Relaxed point defects in Si4SeS7 (C2)

Each is one defect in a periodic cell, named by the atoms that it adds and removes. Nearby atoms may have rearranged, and its site needn't be the most stable one. Unless it was free, the lattice is the bulk crystal's, which may come from another functional.

S in place of one Si atom (S29Se4Si15, charge +1, atomic moments summing to 0.6 μB), loosely relaxed in r2SCAN+rVV10:
48
Lattice="9.4585 0 0.0027 0 9.8427 0 -2.3638 0 12.0307" pbc="T T T"
S 4.639 0.619 0.034
Se 2.061 3.169 0.024
Se 6.816 8.095 0.017
Se 3.106 7.181 0.233
S 9.375 0.631 0.287
S 1.02 8.962 1.138
Si 5.819 4.384 1.21
Si 8.226 6.802 1.192
Si 3.536 1.964 1.282
S 6.976 5.632 2.478
S 4.671 3.274 2.562
S -0.049 7.965 2.581
S 2.479 0.848 2.688
S 8.274 1.852 3.469
S 3.544 6.806 3.546
S 1.171 4.35 3.57
S 5.929 9.229 3.581
Si 7.108 0.674 4.842
Si 0.004 3.032 4.82
Si 2.36 5.597 4.874
Si 4.754 7.976 4.885
S 1.329 1.816 5.967
S 5.781 1.878 5.992
S -1.169 4.346 5.995
S 3.536 4.275 6.035
S 6.073 6.748 6.021
S 1.053 6.806 6.039
S -1.184 9.203 6.03
S 3.584 9.292 6.056
Si 0.02 0.663 7.185
Si 7.102 3.046 7.174
Si 4.742 5.579 7.192
Si 2.393 7.977 7.205
S -1.174 1.856 8.532
S 5.918 4.302 8.469
S 1.213 9.251 8.485
S 3.581 6.783 8.554
S 2.301 2.959 9.321
S -0.142 5.428 9.348
S 4.803 0.669 9.538
S 7.407 8.189 9.658
Si 1.047 4.146 10.571
Si 3.434 1.82 10.764
Si -1.051 6.686 10.853
Si 5.964 9.263 10.863
S 2.379 5.591 11.632
Se 4.84 3.215 11.892
S 7.016 5.538 11.988

Se in place of one Si atom (S28Se5Si15, charge +2), loosely relaxed in r2SCAN+rVV10:
48
Lattice="9.4585 0 0.0027 0 9.8427 0 -2.3638 0 12.0307" pbc="T T T"
S 4.632 0.597 0.006
Se 2.059 3.192 0.016
Se 6.848 8.087 0.053
Se 3.206 7.158 0.229
S 9.057 0.954 0.35
Se 1.185 9.341 1.093
Si 3.542 1.969 1.202
Si 8.319 6.839 1.206
Si 5.854 4.358 1.258
S 7.067 5.617 2.489
S 2.315 0.753 2.574
S 4.692 3.178 2.571
S 0.138 7.991 2.594
S 8.251 1.847 3.496
S 3.587 6.731 3.543
S 1.167 4.304 3.572
S 5.911 9.198 3.579
Si -0.015 3.02 4.85
Si 7.087 0.64 4.853
Si 2.368 5.552 4.87
Si 4.761 7.927 4.894
S 1.313 1.79 5.976
S 5.758 1.843 5.998
S 3.53 4.232 6.044
S 8.273 4.33 6.027
S 1.043 6.774 6
S 8.265 9.163 6.021
S 3.562 9.25 6.031
S 6.072 6.725 6.061
Si -0.003 0.626 7.181
Si 7.078 3.014 7.179
Si 4.726 5.544 7.203
Si 2.375 7.938 7.187
S -1.198 1.82 8.532
S 5.898 4.264 8.485
S 1.198 9.21 8.472
S 3.547 6.747 8.554
S 2.234 2.935 9.267
S -0.131 5.458 9.34
S 4.727 0.618 9.496
S -1.838 8.456 9.922
Si 1.054 4.154 10.542
Si 3.382 1.808 10.684
Si -0.988 6.689 10.878
Si 5.913 9.377 10.929
S 2.437 5.547 11.65
Se 4.796 3.253 11.787
S 7.015 5.552 11.931

Se in place of one Si atom (S28Se5Si15, charge +1, atomic moments summing to 0.6 μB), loosely relaxed in r2SCAN+rVV10:
48
Lattice="9.4585 0 0.0027 0 9.8427 0 -2.3638 0 12.0307" pbc="T T T"
S 4.624 0.64 0.02
Se 2.075 3.204 0.031
Se 6.81 8.112 0.034
Se 2.997 7.287 0.227
S 9.298 0.715 0.258
Si 5.847 4.376 1.188
Si 8.231 6.791 1.17
Si 3.561 2.008 1.274
Se 1.168 9.054 1.257
S 7.006 5.609 2.46
S 4.717 3.273 2.56
S -0.07 7.838 2.644
S 2.545 0.925 2.74
S 8.284 1.823 3.477
S 3.538 6.792 3.531
S 1.165 4.328 3.57
S 5.928 9.211 3.579
Si 7.105 0.651 4.846
Si 0.003 3.014 4.829
Si 2.355 5.581 4.864
Si 4.748 7.958 4.877
S 1.322 1.808 5.991
S 5.777 1.86 5.99
S -1.177 4.33 5.994
S 3.538 4.259 6.019
S 6.066 6.729 6.009
S 1.05 6.786 6.035
S 8.269 9.184 6.044
S 3.574 9.273 6.047
Si 0.009 0.649 7.197
Si 7.096 3.029 7.175
Si 4.735 5.563 7.184
Si 2.387 7.959 7.202
S -1.182 1.848 8.54
S 5.912 4.29 8.464
S 3.578 6.766 8.549
S 1.21 9.232 8.487
S 2.291 2.976 9.316
S -0.109 5.465 9.354
S 4.769 0.652 9.518
S 7.384 8.229 9.641
Si 1.083 4.189 10.596
Si 3.427 1.827 10.74
Si -1.084 6.712 10.821
Si 5.943 9.281 10.863
S 2.425 5.582 11.665
Se 4.875 3.164 11.892
S 6.972 5.537 11.906

Si in place of one S atom (S27Se4Si17, charge -2), loosely relaxed in r2SCAN+rVV10:
48
Lattice="9.4585 0 0.0027 0 9.8427 0 -2.3638 0 12.0307" pbc="T T T"
Se 7.308 3.023 0.054
Se 2.031 3.409 0.113
Se 6.722 8.29 0.112
Se 2.528 7.943 0.181
Si 5.889 4.367 1.199
Si 8.164 6.907 1.195
Si 3.425 2.073 1.362
Si 1.089 9.294 1.385
S 7.062 5.609 2.481
S 4.762 3.245 2.588
S -0.106 7.956 2.592
Si 2.386 0.671 2.88
S 8.299 1.671 3.382
S 1.279 4.245 3.504
S 3.569 6.72 3.533
S 5.922 9.144 3.614
Si 0.868 2.107 4.032
Si 7.138 0.615 4.836
Si 2.407 5.459 4.843
Si 4.755 7.882 4.899
S -1.121 4.245 5.906
S 5.845 1.774 6.031
S 3.617 4.19 6.028
S 1.095 6.655 6.042
S 6.101 6.663 6.005
S -1.083 9.139 5.96
S 1.385 1.816 6.108
S 3.574 9.19 6.073
Si 7.234 3.091 7.079
Si 0.024 0.62 7.194
Si 4.799 5.491 7.219
Si 2.386 7.871 7.209
S -1.184 1.774 8.525
S 5.907 4.186 8.482
S 1.177 9.134 8.486
S 3.594 6.697 8.558
S 4.608 0.712 9.517
S 2.281 3.184 9.452
S -0.059 5.697 9.497
S 7.029 8.139 9.455
Si 3.41 1.959 10.822
Si 1.12 4.425 10.792
Si -1.264 6.927 10.812
Si 5.852 9.341 10.811
S 6.828 5.667 11.847
S 2.459 5.646 11.913
S -2.32 0.678 11.989
S 2.107 0.789 12.006

Si in place of one S atom (S27Se4Si17, charge -1, atomic moments summing to 0.4 μB), loosely relaxed in r2SCAN+rVV10:
48
Lattice="9.4585 0 0.0027 0 9.8427 0 -2.3638 0 12.0307" pbc="T T T"
S 4.481 0.834 0.031
Se 7.343 3.041 0.072
Se 2.058 3.498 0.11
Se 6.758 8.341 0.132
Se 2.575 7.974 0.217
Si 5.928 4.404 1.194
Si 8.199 6.937 1.189
Si 3.452 2.177 1.363
Si 1.093 9.302 1.397
S 7.098 5.642 2.474
S 4.79 3.312 2.602
S -0.071 7.953 2.608
Si 1.957 1.12 2.823
S 8.244 1.483 3.354
S 1.276 4.279 3.489
S 3.488 6.72 3.517
S 5.848 9.103 3.571
Si 0.328 2.538 4.458
Si 7.067 0.5 4.831
Si 2.351 5.494 4.862
Si 4.757 7.792 4.852
S -0.948 3.954 5.693
S 6.114 6.518 5.885
S 1.432 1.523 6.006
S 5.804 1.761 5.981
S 3.53 4.162 6.031
S 1.067 6.669 6.096
S 3.678 9.092 6.121
S 8.227 9.058 6.076
Si 7.259 2.919 7.027
Si 0.03 0.504 7.207
Si 4.808 5.429 7.155
Si 2.428 7.814 7.253
S 6.111 4.211 8.349
S -1.121 1.771 8.505
S 1.228 9.099 8.516
S 3.677 6.627 8.558
S 4.627 0.737 9.538
S 2.307 3.191 9.462
S -0.005 5.756 9.506
S 7.076 8.186 9.462
Si 1.177 4.473 10.787
Si -1.222 6.975 10.827
Si 5.886 9.373 10.819
Si 3.432 1.98 10.852
S 6.847 5.706 11.822
S 2.52 5.69 11.9
S -2.271 0.709 11.995

Si in place of one Se atom (S28Se3Si17, charge -2), loosely relaxed in r2SCAN+rVV10:
48
Lattice="9.4585 0 0.0027 0 9.8427 0 -2.3638 0 12.0307" pbc="T T T"
Se 7.445 2.869 0.1
Se 2.088 3.317 0.114
Se 6.813 8.212 0.111
Si 2.968 7.809 0.21
Si 3.499 1.929 1.219
Si 5.98 4.225 1.187
Si 8.28 6.859 1.214
Si 1.355 9.064 1.157
S 2.291 0.732 2.507
S 4.782 3.046 2.543
S 7.097 5.546 2.481
S -0.011 7.993 2.579
S 8.26 1.803 3.496
S 3.457 6.807 3.458
S 1.153 4.299 3.585
S 5.852 9.222 3.591
Si 7.068 0.637 4.841
Si -0.017 2.997 4.828
Si 2.354 5.618 4.838
Si 4.646 7.911 4.838
S 6.018 6.719 5.947
S 1.286 1.798 6.014
S 5.768 1.84 6.029
S 3.527 4.265 5.977
S 8.261 4.308 6.009
S 1.021 6.767 6.028
S 3.52 9.248 6.036
S 8.238 9.179 6.04
Si -0.032 0.637 7.21
Si 7.088 3.016 7.204
Si 4.709 5.566 7.16
Si 2.343 7.935 7.204
S 5.901 4.304 8.463
S 3.547 6.748 8.536
S 1.146 9.199 8.503
S -1.193 1.843 8.566
S 2.396 3.125 9.446
S 4.715 0.629 9.526
S -0.024 5.544 9.501
S 7.117 8.027 9.468
Si 3.521 1.891 10.823
Si 1.199 4.345 10.78
Si 5.979 9.239 10.812
Si -1.024 6.934 10.934
S 2.14 0.654 11.875
S 6.935 5.634 11.874
S -2.228 0.602 12.01
S 2.534 5.525 11.953

Si in place of one Se atom (S28Se3Si17, charge -1, atomic moments summing to 0.3 μB), relaxed in r2SCAN+rVV10:
48
Lattice="9.4585 0 0.0027 0 9.8427 0 -2.3638 0 12.0307" pbc="T T T"
Se 7.409 2.896 0.086
Se 2.089 3.294 0.1
Se 6.83 8.193 0.105
Si 2.927 7.85 0.168
Si 3.501 1.941 1.242
Si 5.958 4.243 1.195
Si 8.3 6.855 1.215
Si 1.312 9.112 1.177
S 2.283 0.753 2.526
S 7.108 5.546 2.475
S 4.768 3.078 2.567
S 0.008 8.009 2.586
S 8.264 1.81 3.487
S 3.5 6.765 3.474
S 1.149 4.287 3.571
S 5.876 9.226 3.564
Si 7.073 0.643 4.844
Si -0.022 2.998 4.841
Si 2.335 5.573 4.835
Si 4.695 7.937 4.826
S 1.29 1.799 6.019
S 5.762 1.845 6.02
S 3.522 4.264 6.01
S 8.256 4.313 6.014
S 6.016 6.718 5.971
S 1.027 6.763 6.022
S 3.522 9.237 6.02
S 8.239 9.177 6.037
Si -0.034 0.637 7.214
Si 7.08 3.019 7.209
Si 4.71 5.564 7.192
Si 2.346 7.935 7.208
S 5.898 4.3 8.476
S 1.158 9.205 8.489
S -1.199 1.841 8.569
S 3.545 6.758 8.554
S 2.385 3.096 9.442
S 7.112 8.024 9.446
S 4.717 0.618 9.515
S -0.025 5.528 9.489
Si 3.523 1.869 10.807
Si 1.199 4.328 10.77
Si 5.977 9.233 10.803
Si -1.061 6.922 10.879
S 2.18 0.653 11.932
S 2.515 5.532 11.94
S 6.983 5.613 11.904
S -2.231 0.617 11.985
